ScMo2B4 (Immm)

This crystal was derived from ScNb2B4 (Immm; itself a constructed crystal) by replacing Nb by Mo.

How was it computed?
Structure relaxed by r2SCAN in a DFT program. Relaxed separately: the hybrid HSE06 and PBEsol.

Computing times, on virtual CPUs of a shared AMD EPYC server
Method | k-points | One run
r2SCAN | 11×11×11 | 67 s on 1 CPU
PBEsol | 11×11×11 | 37 s on 1 CPU
r2SCAN+rVV10+SOC | 11×11×11 | 53 s on 2 CPUs
HSE06 | 9×9×9 | 43 s on 4 CPUs
One run is the wall time to compute the 7-atom cell from scratch, at fixed geometry with those k-points, plus any analysis of its bands, orbitals and charges, which differs between methods.

The resistivity is only the part that phonons cause in a perfect, ordered crystal, by the Boltzmann equation with harmonic phonons and no thermal expansion. In tests, half of 74 compounds measured 1.1 to 2 times r2SCAN's value, or 1.2 to 2.1 times PBEsol's, in part from their defects. A quarter measured more, carbides often several times as much, and a few about a third less than was computed. The mean over directions is the inverse of the mean conductivity, and is near a polycrystal's value. HSE06 tends to make a metal's bands too wide and its moments too large, so a GGA is often nearer to measurement.

Where are the atoms?
The crystal is orthorhombic (Immm). Its primitive cell in extended XYZ format, in Å:
7
Lattice="-3.1109 0 0 0 3.2606 0 1.5554 -1.6303 -6.8921" pbc="T T T"
B -1.555 1.63 -0.926
B 0 0 -5.966
B 0 1.63 -1.867
B -1.555 0 -5.025
Sc 0 0 0
Mo 0 1.63 -4.305
Mo -1.555 0 -2.587

What does the calculation predict?
Property | r2SCAN | HSE06 | PBEsol
Formation energy (eV/atom) | −0.712 | −0.730 | −0.739
Volume per atom (Å³) | 9.99 | 9.85 | 9.82
Resistivity from phonons at 300 K (mean over directions), in μΩ cm | 18.5 | n/a | 17.5
Bulk modulus (GPa) | n/a | n/a | 278

It has no band gap in r2SCAN, and the states at the Fermi level are mainly Mo d. It has none in HSE06 either.

What is known of its stability?
At 0 K, r2SCAN finds no imaginary vibration in a supercell of 448 atoms.